Relaxed surfaces of SiGa4S4 (I-4)

Miller indices refer to the conventional cell with roughly a = 8.5 Å, c = 5.4 Å. A slab's termination, or an adsorbate's site, needn't be the most stable one. Unless it was free, the lattice is the bulk crystal's, which may come from another functional.

A (110) slab (12 Ga, 12 S and 3 Si atoms), relaxed in r2SCAN:
27
Lattice="5.4547 0 0 2.7274 6.024 0 0 0 30.8667" pbc="T T F"
S 5.338 1.234 6.922
Ga 3.782 5.712 7.937
S 2.792 3.62 8.179
Ga 4.198 1.846 8.787
Si 2.815 0.028 9.417
Ga 6.85 4.175 9.977
S 5.511 2.438 10.677
Ga 1.344 0.55 11.215
S 2.687 4.791 11.846
S 2.687 1.232 12.991
Ga 6.806 5.485 13.62
S 5.552 3.586 14.202
Ga 1.434 1.81 14.895
Si 0.027 0 15.433
Ga 4.162 4.214 15.972
S 2.825 2.438 16.664
Ga 4.079 0.539 17.247
S 5.414 4.792 17.876
S 5.414 1.233 19.021
Ga 4.071 5.474 19.652
S 2.784 3.586 20.189
Ga 4.123 1.849 20.89
Si 5.542 5.996 21.45
Ga 6.926 4.178 22.08
S 5.52 2.404 22.688
Ga 1.055 0.312 22.93
S 2.611 4.79 23.944

A (101) slab (12 Ga, 12 S and 3 Si atoms), relaxed in r2SCAN with the first 9 atoms held:
27
Lattice="6.6126 0 0 1.1249 6.5162 0 0 0 26.9864" pbc="T T F"
S 4.335 1.478 11.564
Ga 4.417 5.89 11.671
S 2.251 6.35 12.388
Ga 1.106 4.33 12.644
Si 5.488 4.622 13.343
Ga 4.42 2.542 13.633
S 2.169 2.941 14.18
S 5.459 1.201 15.239
Ga 5.395 5.724 15.423
S 3.254 1.386 6.856
S 6.318 3.461 6.917
Ga 5.377 1.55 7.462
Ga 2.303 0.012 8.247
Si 7.726 6.506 8.713
Ga 6.66 4.405 8.912
S 4.413 4.94 9.573
S 1.059 3.108 10.615
Ga 6.533 1.086 10.824
Ga 2.169 4.054 16.242
S 3.254 6.123 16.267
S 6.618 4.441 16.983
Ga 5.568 2.356 17.267
Si 3.267 2.64 17.813
Ga 1.958 0.754 18.388
S 6.437 1.09 18.871
Ga 3.481 4.323 19.358
S 3.974 6.158 20.238

A (100) slab (12 Ga, 12 S and 3 Si atoms), relaxed in r2SCAN with the first 9 atoms held:
27
Lattice="5.4547 0 0 0 8.5192 0 0 0 25.8667" pbc="T T F"
Si 2.727 4.26 11.23
S 0.069 1.662 12.082
Ga 1.32 5.919 12.132
Ga 4.134 3.357 12.889
S 2.658 7.667 12.892
Ga 1.407 0.903 13.829
S 5.385 5.112 13.827
S 2.797 2.598 14.637
Ga 4.048 6.859 14.587
Si 4.845 7.882 6.851
S 3.268 6.418 7.729
Ga 4.308 1.199 8.303
Ga 1.248 7.608 8.464
S 5.282 3.289 8.613
S 2.427 0.82 9.543
Ga 4.081 5.212 9.547
Ga 1.277 2.651 10.325
S 0.118 6.77 10.366
Si 0.019 8.512 15.497
Ga 4.01 1.595 16.408
S 2.783 5.931 16.356
Ga 1.365 7.718 17.27
S 5.249 3.303 17.422
Ga 4.527 5.381 17.667
S 2.654 0.901 18.13
Ga 1.967 3.292 18.729
S 0.292 6.633 18.965

A (130) slab (32 Ga, 32 S and 8 Si atoms), relaxed in r2SCAN:
72
Lattice="5.4547 0 0 0 26.9401 0 0 0 24.716" pbc="T T F"
Si 0.699 26.344 7.069
S 0.23 3.634 7.53
S 2.637 16.841 7.621
S 2.354 20.705 7.639
S 5.377 7.459 7.837
Ga 1.245 1.571 7.905
Ga 3.58 18.965 8.115
Ga 1.172 5.711 8.192
S 2.3 25.26 8.338
Ga 3.336 14.68 8.411
S 5.371 11.648 8.558
Ga 4.312 26.596 8.723
Ga 1.355 13.211 9.216
S 3.089 1.615 9.25
Ga 4.244 3.565 9.381
Ga 1.129 16.978 9.385
S 5.379 15.025 9.479
Si 5.338 18.916 9.633
Si 2.918 5.466 9.697
Ga 1.353 20.794 9.694
Ga 4.303 7.382 9.859
S 0.128 22.749 9.903
S 2.973 9.275 10.101
Ga 1.42 24.707 10.421
Ga 4.285 11.214 10.528
S 5.438 26.458 10.792
S 2.745 12.992 11.04
S 0.095 3.226 11.305
S 2.469 16.696 11.321
Ga 1.453 5.122 11.537
Ga 3.889 18.564 11.48
S 2.729 20.586 11.618
Ga 4.194 22.427 11.746
S 0.198 7.079 11.783
Ga 1.551 8.974 11.951
Si 2.828 24.257 12.256
Si 0.101 10.765 12.46
Ga 4.279 26.048 12.765
S 2.925 1.003 12.933
Ga 1.467 12.595 12.97
S 0.002 14.436 13.098
Ga 4.181 2.96 13.179
Ga 1.161 16.459 13.236
S 2.822 4.857 13.411
S 5.196 18.326 13.395
S 0.017 22.03 13.676
S 2.711 8.564 13.924
Ga 1.558 23.808 14.189
Ga 4.147 10.315 14.295
S 0.245 25.747 14.615
S 2.855 12.273 14.813
Ga 1.576 0.7 14.857
Si 0.191 2.616 15.02
Ga 4.08 14.228 15.022
Si 2.611 16.106 15.083
S 2.651 19.997 15.237
Ga 1.516 4.517 15.335
Ga 3.856 18.044 15.331
S 0.361 6.467 15.466
Ga 4.082 21.811 15.5
Ga 1.585 8.426 15.993
S 2.644 23.374 16.158
Ga 0.608 20.342 16.305
S 5.027 9.762 16.378
Ga 3.899 2.371 16.525
Ga 0.853 16.057 16.601
Ga 3.973 6.511 16.811
S 2.65 0.623 16.879
S 5.081 14.317 17.077
S 5.365 18.181 17.095
S 2.957 4.448 17.186
Si 3.427 8.678 17.647
